Relaxed structures: amorphous Al35Si28Zr19Y18 oxynitride with 10% N

A learned potential made each cell by melting and quenching, and DFT then relaxed it at 0 K.

A cell of the glass, with its volume free (Al13N6O55Si10Y7Zr7), relaxed in r2SCAN+rVV10:
98
Lattice="10.6841 0 0 0 10.6841 0 0 0 10.6841" pbc="T T T"
Zr 2.666 0.167 0.039
O 2.628 2.206 0.079
Al 7.927 2.499 0.205
O 2.528 8.579 0.176
O 8.571 4.16 0.337
O 1.276 4.335 0.538
O 4.083 4.12 0.555
O 4.724 1.179 0.871
Al 5.239 5.459 0.918
N 4.529 7.165 0.921
Si 2.562 3.506 1.075
Al 5.954 8.387 1.26
O 10.572 0.956 1.425
Zr 10.141 4.954 1.549
O 0.22 6.893 1.497
O 8.089 1.61 1.759
Al 3.406 8.651 1.864
N 2.625 10.402 2.039
O 7.283 7.768 2.263
Al 4.366 0.407 2.376
O 6.129 5.355 2.379
Si 9.582 1.706 2.474
N 5.078 9.394 2.46
O 2.677 3.314 2.617
O 10.063 3.242 2.687
O 8.708 5.649 2.992
Al 1.09 7.12 3.035
O 2.799 7.516 3.044
Si 7.238 6.324 3.056
O 0.594 8.793 3.448
O 0.653 5.463 3.531
Y 7.553 10.078 3.582
O 9.474 0.909 3.91
O 4.076 0.954 4.013
Zr 2.056 10.572 4.125
Y 4.594 7.602 4.391
O 1.262 1.6 4.608
Y 2.116 3.891 4.585
O 6.798 6.583 4.608
O 6.64 1.066 4.818
Al 10.372 8.756 4.901
Y 9.524 5.015 5.015
O 8.674 8.89 4.989
O 6.086 9.293 4.963
Al 5.067 0.087 5.238
Al 10.285 1.991 5.316
O 8.566 2.904 5.313
O 3.2 5.865 5.317
O 3.453 9.685 5.415
O 0.259 3.645 5.637
O 0.115 7.19 5.601
O 0.59 10.001 5.711
Si 7.184 2.227 5.815
O 6.05 3.304 6.146
Y 7.217 7.966 6.412
O 3.171 3 6.481
O 4.782 7.734 6.526
O 5.22 0.214 7.028
O 10.135 1.329 7.118
O 9.157 6.111 7.146
Al 4.728 3.542 7.176
Zr 3.125 6.464 7.175
Si 10.562 6.912 7.186
O 7.571 1.536 7.302
Zr 4.003 9.369 7.604
O 1.105 5.955 7.682
O 2.154 8.664 7.693
Zr 0.728 10.183 7.657
O 2.246 0.844 7.829
Si 2.631 2.418 7.926
N 4.413 5.109 7.94
O 6.86 6.322 7.901
O 10.364 8.303 8.042
Si 8.97 2.023 8.1
O 8.866 3.632 8.185
O 7.604 9.299 8.326
O 4.192 2.471 8.647
O 1.605 3.426 8.611
Si 5.47 6.15 8.709
N 4.466 7.553 8.911
Y 6.315 0.469 8.979
Zr 8.347 5.335 9.152
Al 1.212 4.948 9.385
O 4.172 10.317 9.453
N 8.832 1.373 9.656
O 10.325 5.657 9.825
Si 7.986 8.778 9.831
O 0.786 10.41 9.807
O 2.31 6.303 9.858
O 8.413 7.243 9.989
O 6.367 2.508 10.083
O 6.168 5.481 10.078
Si 3.488 7.353 10.265
Y 0.231 7.849 10.299
Al 4.634 2.558 10.446
Al 9.989 0.347 10.6
O 6.68 9.317 10.649
O 9.274 9.428 10.627

A cell of the glass, with its volume free (Al13N6O57Si11Y7Zr7), relaxed in r2SCAN+rVV10:
101
Lattice="10.7586 0 0 0 10.7586 0 0 0 10.7586" pbc="T T T"
O 1.336 0.54 0.236
Al 6.878 5.037 0.183
O 1.934 6.911 0.208
Si 8.974 3.163 0.416
Si 6.173 8.915 0.544
O 10.016 7.026 0.686
Y 3.705 0.564 0.908
O 10.5 3.131 0.899
O 3.273 4.678 0.935
Al 9.393 8.75 1.058
O 0.588 8.901 1.068
O 5.697 10.366 1.108
Y 7.514 0.798 1.192
Si 0.788 7.226 1.438
Al 4.757 4.003 1.545
O 9.579 10.606 1.512
O 7.939 2.945 1.67
O 6.301 7.793 1.676
Al 0.612 10.625 1.708
O 3.336 9.424 1.842
O 4.947 2.222 1.915
N 6.171 5.176 1.913
O 0.939 5.612 1.971
Al 0.137 4.119 2.264
O 1.792 1.049 2.491
Si 5.889 6.66 2.784
O 9.078 8.377 2.799
O 9.471 4.68 3.109
O 1.198 7.582 3.087
Si 4.089 8.786 3.082
O 7.729 0.202 3.195
O 1.439 3.469 3.299
N 4.249 7.081 3.299
Al 9.176 10.021 3.41
O 4.171 3.909 3.472
Zr 7.507 4.285 3.52
O 0.232 10.187 3.537
Si 5.042 2.514 3.605
Si 1.308 1.915 3.764
Y 2.503 5.483 3.752
O 5.45 9.228 3.849
N 6.885 6.436 4.127
Y 9.74 6.691 4.097
Al 1.294 8.978 4.137
O 4.526 1.095 4.223
N 6.564 2.67 4.272
O 10.521 2.002 4.367
O 3.003 9.357 4.41
Y 6.603 0.337 4.977
O 2.145 1.327 5.034
Al 3.556 0.133 5.304
N 0.6 5.534 5.269
O 8.947 10.222 5.294
O 8.437 4.924 5.486
Zr 4.73 7.834 5.543
Al 9.857 0.931 5.579
O 0.695 8.357 5.649
O 3.045 6.718 5.74
Al 7.526 6.423 5.836
Zr 10.256 4.045 6.131
O 8.882 7.564 6.062
O 4.963 9.881 6.052
Al 1.368 6.79 6.313
O 9.001 2.144 6.512
O 0.317 0.241 6.596
Al 1.675 1.378 6.82
O 6.044 6.747 6.759
O 1.39 3.17 6.872
O 3.245 0.532 7.028
Zr 10.097 9.067 7.084
O 6.428 0.746 7.274
O 4.007 8.38 7.707
O 9.847 4.521 7.932
O 0.868 7.167 7.966
Zr 7.887 1.791 8.118
Zr 4.863 10.392 8.102
O 6.48 3.219 8.308
O 6.585 8.963 8.305
O 8.728 10.466 8.287
Al 1.994 3.353 8.542
O 1.463 1.62 8.689
Zr 5.446 7.107 8.729
O 9.132 8.04 8.686
O 3.725 3.311 8.752
O 0.76 9.718 8.789
Si 8.017 9.191 9.062
Y 2.422 8.228 9.217
Si 5.2 2.896 9.255
Y 10.015 6.058 9.355
O 3.705 6.173 9.4
Si 1.543 0.204 9.462
O 3.114 10.385 9.535
O 5.184 1.29 9.646
O 1.499 4.68 9.613
O 6.838 6.341 9.808
O 8.549 1.967 10.121
O 5.017 8.538 10.202
Si 2.663 5.48 10.46
O 5.585 3.794 10.602
O 8.57 4.615 10.564
N 7.807 9.223 10.75

A cell of the glass, with its volume free (Al13N6O55Si10Y7Zr7), relaxed in r2SCAN+rVV10:
98
Lattice="10.8139 0 0 0 10.8139 0 0 0 10.8139" pbc="T T T"
Al 7.78 6.921 0.079
O 4.846 8.546 0.057
Al 8.376 9.788 0.054
O 7.818 2.614 0.289
Si 2.425 4.354 0.261
O 9.282 0.408 0.471
Y 2.662 8.95 0.522
O 0.929 7.548 0.615
Si 9.253 2.05 0.696
Al 5.267 4.979 0.777
O 3.532 5.401 0.762
O 1.005 4.411 1.097
O 6.369 6.297 1.098
N 8.085 8.411 1.217
O 2.855 0.353 1.251
O 5.659 10.303 1.603
O 5.132 3.781 1.982
N 9.682 2.679 2.176
Y 5.823 8.149 2.209
O 2.945 7.866 2.449
Y 1.046 6.455 2.499
Al 0.534 3.245 2.643
Si 2.662 0.786 2.821
Si 8.811 8.055 2.766
Al 5.598 0.549 2.936
O 1.503 1.837 2.918
O 9.816 6.787 2.864
O 4.102 1.442 3.287
O 6.71 1.813 3.362
O 9.606 9.356 3.384
O 1.63 4.493 3.543
O 7.431 7.677 3.644
O 2.457 10.158 3.572
Zr 5.332 3.388 3.825
Zr 8.572 2.814 3.895
Si 2.702 8.572 3.918
O 7.109 4.354 4.001
O 5.854 10.403 4.37
O 1.386 7.829 4.565
O 4.123 8.292 4.632
N 10.432 3.363 4.67
O 8.5 0.884 4.859
Si 1.16 3.952 5.032
Zr 9.95 10.35 5.09
O 4.381 4.578 5.208
Al 6.801 0.777 5.337
Y 7.136 6.196 5.326
O 0.764 0.469 5.461
O 5.917 2.298 5.765
O 0.67 5.239 5.945
N 2.273 3.031 5.958
O 8.314 3.2 6.1
O 9.109 6.036 6.073
Zr 5.091 9.369 6.088
Al 9.773 4.389 6.18
Zr 0.103 7.239 6.335
O 9.455 8.799 6.299
Al 2.062 1.194 6.381
O 6.421 7.904 6.425
O 3.356 10.67 6.439
Si 3.485 4.112 6.502
O 6.641 10.571 6.765
Si 6.026 3.195 7.148
O 6.402 4.84 7.151
O 2.928 5.508 7.216
O 1.044 8.702 7.387
O 9.287 1 7.631
Si 8.609 2.467 7.561
O 4.433 3.316 7.601
Y 7.784 9.029 7.849
O 9.763 3.666 7.895
O 4.505 8.824 8.033
O 1.682 0.863 8.095
O 0.034 6.431 8.239
Zr 2.592 9.762 8.176
N 7.065 2.5 8.293
Si 2.903 6.09 8.725
Al 6.179 5.522 8.765
O 4.508 6.194 9.059
N 6.944 7.144 9.217
O 2.428 7.568 9.212
Y 10.659 0.561 9.257
Al 5.23 7.838 9.316
O 9.425 9.253 9.467
O 1.988 4.993 9.582
Zr 0.152 7.894 9.633
Y 10.474 4.638 9.73
O 6.957 10.069 9.836
O 3.739 10.588 9.826
O 1.202 9.738 9.878
Al 6.499 2.602 10.039
O 5.938 4.308 10.067
O 10.339 2.478 10.325
O 9.383 6.293 10.483
O 5.295 1.462 10.632
Al 5.435 10.4 10.621
Al 3.53 1.319 10.709
O 2.815 2.85 10.753

A cell of the glass, with its volume free (Al13N7O56Si11Y6Zr8), relaxed in r2SCAN+rVV10:
101
Lattice="10.6624 0 0 0 10.6624 0 0 0 10.6624" pbc="T T T"
O 7.328 8.429 0.01
O 3.052 4.135 0.096
O 0.612 5.952 0.063
O 1.91 8.392 0.09
O 0.175 10.463 0.051
O 5.007 2.012 0.161
O 8.598 3.31 0.344
O 8.409 1.063 1.029
O 10.171 8.179 1.123
O 8.577 6.152 1.272
Al 0.896 9.341 1.271
O 6.012 4.723 1.521
O 6.146 10.161 1.501
Al 2.312 3.782 1.627
O 3.853 7.52 1.685
Y 8.584 9.73 1.658
Zr 4.669 1.08 1.829
O 0.583 3.413 1.781
O 3.348 10.168 1.831
Al 8.256 2.546 1.99
O 2.785 2.102 2.054
Si 7.337 5.373 2.103
Si 9.654 7.098 2.219
O 6.566 2.091 2.591
Si 3.268 8.761 2.605
O 0.077 10.488 2.578
O 8.26 4.2 2.822
O 1.665 8.552 2.836
Zr 0.914 1.722 2.941
O 3.081 4.588 3.016
O 10.606 6.033 2.97
O 6.743 6.553 3.074
N 8.975 8.156 3.385
O 9.396 2.055 3.49
Y 4.543 6.233 3.493
O 4.126 8.55 3.973
Zr 10.008 4.508 4.09
N 4.777 1.158 4.211
Si 6.136 2.196 4.161
O 2.011 0.852 4.419
Al 7.652 7.384 4.416
N 1.048 3.429 4.474
O 6.027 3.837 4.453
Y 0.172 9.141 4.477
Si 2.504 4.245 4.557
Si 8.954 1.579 5.049
O 7.329 1.579 5.071
Si 3.357 1.386 5.178
N 8.285 5.686 5.166
O 6.803 8.67 5.324
N 3.106 5.566 5.417
O 5.82 6.247 5.423
O 9.475 0.104 5.477
O 3.431 3.063 5.476
Si 6.797 4.913 5.455
Zr 4.942 9.708 5.643
O 9.418 2.87 5.911
O 0.156 5.442 5.9
O 1.394 8.326 6.224
O 9.482 7.929 6.45
N 3.538 0.403 6.54
Al 9.362 6.147 6.611
O 4.202 8.137 6.768
O 6.628 4.231 6.882
Al 3.786 4.295 6.912
Zr 2.531 6.778 7.049
Al 5.498 6.96 7.032
O 6.093 10.571 7.035
Zr 0.24 3.709 7.124
Y 7.887 9.478 7.163
O 1.389 2.079 7.395
Al 0.13 8.556 7.53
Al 2.166 0.556 7.694
O 2.122 4.588 7.673
O 4.516 5.702 7.69
N 9.317 4.898 8.035
O 6.848 7.555 7.986
O 0.824 10.17 8.085
O 4.218 3.165 8.245
Al 7.636 4.164 8.26
O 0.699 7.182 8.436
Y 5.107 1.132 8.611
O 9.471 9.161 8.722
O 9.345 1.117 8.917
O 6.982 2.701 9.004
O 2.881 1.037 9.241
Zr 2.353 2.987 9.216
Si 10.277 10.508 9.226
O 2.917 6.811 9.306
O 0.377 3.464 9.354
O 7.383 5.323 9.62
O 6.895 0.14 9.674
Al 6.84 7.011 9.688
Si 1.42 7.071 9.912
Al 8.043 1.653 10.025
O 4.774 9.248 10.005
Y 5.275 4.326 10.18
Zr 9.726 4.745 10.172
O 5.275 6.604 10.292
Al 3.936 7.726 10.522
Si 6.214 9.647 10.62

A cell of the glass, with its volume free (Al13N6O55Si10Y7Zr7), relaxed in r2SCAN+rVV10:
98
Lattice="10.6848 0 0 0 10.6848 0 0 0 10.6848" pbc="T T T"
Si 0.68 8.643 0.116
O 5.229 4.173 0.273
O 7.418 1.86 0.519
O 1.622 9.889 0.591
O 6.031 7.941 0.848
Al 1.482 4.248 0.931
O 10.457 4.66 0.908
O 9.998 1.342 1.009
O 8 5.62 1.115
Al 4.376 7.237 1.099
Zr 8.596 3.384 1.187
Si 3 1.595 1.374
O 1.559 2.449 1.395
O 10.648 8.385 1.605
Zr 9.813 6.465 1.938
Al 6.844 6.829 1.944
O 3.007 7.897 1.893
O 4.114 2.485 2.114
Y 9.104 10.219 2.087
O 2.234 5.072 2.292
Zr 5.299 4.122 2.366
N 5.114 6.168 2.486
O 2.965 0.482 2.587
Al 0.316 1.85 2.627
O 7.178 3.63 2.734
Zr 1.929 9.378 2.756
O 9.614 2.906 2.915
N 8.203 7.613 2.86
O 0.345 0.105 3.094
O 10.44 5.584 3.519
Al 1.237 4.643 3.726
O 8.197 0.53 3.778
Zr 3.313 6.718 3.791
O 1.248 2.871 3.924
O 1.398 7.727 3.915
O 5.443 0.555 4.166
Zr 3.937 1.667 4.241
O 3.759 8.684 4.267
O 4.692 3.588 4.352
Si 8.174 7.847 4.54
Y 8.322 2.83 4.601
Al 6.898 10.529 4.738
O 9.555 8.721 4.86
O 2.359 5.171 4.981
N 6.844 8.713 5.148
O 4.648 6.53 5.379
O 8.245 6.472 5.446
Al 0.468 8.039 5.358
Al 5.017 8.275 5.471
O 2.538 1.101 5.56
O 9.721 1.956 6.043
O 9.674 4.35 5.996
O 1.11 9.507 6.007
Y 1.029 2.683 6.137
Y 4.192 4.618 6.291
Y 9.77 10.547 6.343
Si 9.407 5.906 6.437
O 0.045 6.783 6.444
N 7.287 0.319 6.481
O 5.022 2.112 6.724
O 7.379 3.037 6.809
Al 2.121 10.633 6.871
Si 6.527 1.654 7.108
N 5.092 8.943 7.132
Al 6.938 9.233 7.14
O 2.707 3.275 7.563
O 0.813 0.83 7.686
O 8.947 9.156 7.711
Zr 9.057 3.442 7.938
O 8.803 5.623 7.95
O 3.448 0.269 8.013
O 2.259 5.759 8.017
O 0.375 3.698 8.282
O 2.628 8.61 8.274
Si 4.043 9.449 8.327
O 4.904 4.398 8.407
Si 1.861 4.304 8.538
O 6.471 1.393 8.81
O 7.098 8.525 8.809
Y 4.258 2.23 8.899
O 9.075 1.546 8.979
Al 2.566 7.086 9.121
Si 8.708 8.872 9.327
O 6.526 6.138 9.542
Si 5.144 5.263 9.746
Al 8.251 5.837 9.729
O 8.475 4.044 9.812
Al 5.769 7.92 9.764
O 4.725 9.363 9.774
O 10.359 9.456 9.787
Y 0.632 0.88 9.919
Si 7.768 1.057 9.856
N 4.154 6.653 10.027
O 2.277 4.074 10.078
O 8.968 7.433 10.14
O 1.258 7.25 10.288
O 8.089 10.187 10.318
O 3.111 1.298 10.507

A cell of the glass, with its volume free (Al14N6O57Si11Y6Zr7), relaxed in r2SCAN+rVV10:
101
Lattice="10.7076 0 0 0 10.7076 0 0 0 10.7076" pbc="T T T"
O 1.894 0.377 0.13
Zr 4.903 6.233 0.142
O 10.056 10.499 0.071
O 3.547 3.253 0.348
Y 0.779 8.923 0.508
O 10.399 2.465 0.719
O 4.589 8.103 0.666
O 7.616 8.414 0.733
Al 5.982 0.449 0.938
N 6.331 2.445 0.987
O 7.785 0.216 1.16
O 4.277 0.853 1.243
Al 10.547 4.133 1.286
O 3.469 5.702 1.459
O 6.445 5.967 1.465
Al 4.547 2.566 1.629
Al 2.638 0.348 1.823
Y 8.504 2.122 1.961
O 9.837 8.292 2.018
O 1.28 7.076 2.09
Si 4.592 8.752 2.159
O 5.87 9.797 2.259
O 9.164 4.233 2.415
O 3.179 9.449 2.374
O 0.976 10.468 2.356
N 1.21 4.389 2.538
Si 2.244 5.756 2.469
Zr 7.957 9.225 2.525
O 2.35 1.907 2.608
Al 6.376 6.53 3.107
Si 0.021 7.512 3.13
O 9.359 0.055 3.347
O 4.891 7.568 3.277
O 4.84 2.792 3.408
Si 1.459 2.93 3.462
O 7.555 7.682 3.605
Si 0.205 10.233 3.716
O 10.566 2.642 3.938
O 10.153 6.291 3.874
O 2.744 6.022 4.006
O 7.846 2.085 4.146
Al 9.978 4.575 4.115
O 0.424 8.689 4.197
O 5.935 5.35 4.326
Al 9.31 1.26 4.848
Si 3.963 2.377 4.751
N 2.439 3.176 4.894
O 3.775 0.806 5.021
Zr 6.78 3.586 4.953
O 0.337 0.422 5.094
O 8.58 4.568 5.257
Al 2.152 4.985 5.323
Zr 4.45 6.795 5.32
O 5.933 9.787 5.548
O 0.456 4.675 5.64
O 8.617 10.355 5.743
O 4.985 3.038 5.906
O 3.657 8.501 5.98
Al 4.255 10.171 5.998
O 9.555 1.922 6.548
Si 7.207 10.043 6.467
N 3.224 5.764 6.554
O 5.874 6.449 6.848
Y 0.977 2.811 6.907
Al 8.713 4.697 7.041
O 1.856 10.017 7.041
O 7.347 3.497 7.087
O 10.539 8.445 7.122
Zr 10.509 10.472 7.079
O 6.844 0.787 7.257
Y 2.008 7.774 7.379
O 7.29 8.771 7.546
O 4.28 0.046 7.741
Y 4.925 4.376 7.72
Al 8.251 1.853 7.834
N 8.384 6.285 7.93
Si 6.917 7.17 7.863
O 10.102 4.064 8.124
Al 9.798 7.384 8.232
O 2.866 3.149 8.291
O 8.926 0.14 8.383
Al 5.625 0.795 8.536
N 0.75 1.124 8.547
O 0.532 6.353 8.598
Zr 2.484 10.698 8.822
O 5.422 2.46 9.018
Si 0.097 4.963 9.294
O 3.715 5.288 9.412
O 6.26 7.168 9.358
O 2.071 8.786 9.37
O 7.981 2.419 9.508
Si 2.901 3.889 9.757
O 9.496 8.13 9.776
O 6.408 4.646 9.884
O 6.203 10.619 9.919
Si 6.572 3.027 10.113
O 1.324 4.225 10.063
Zr 8.271 9.875 10.086
Al 0.315 1.201 10.375
O 9.915 5.2 10.65
Y 8.029 6.415 10.658
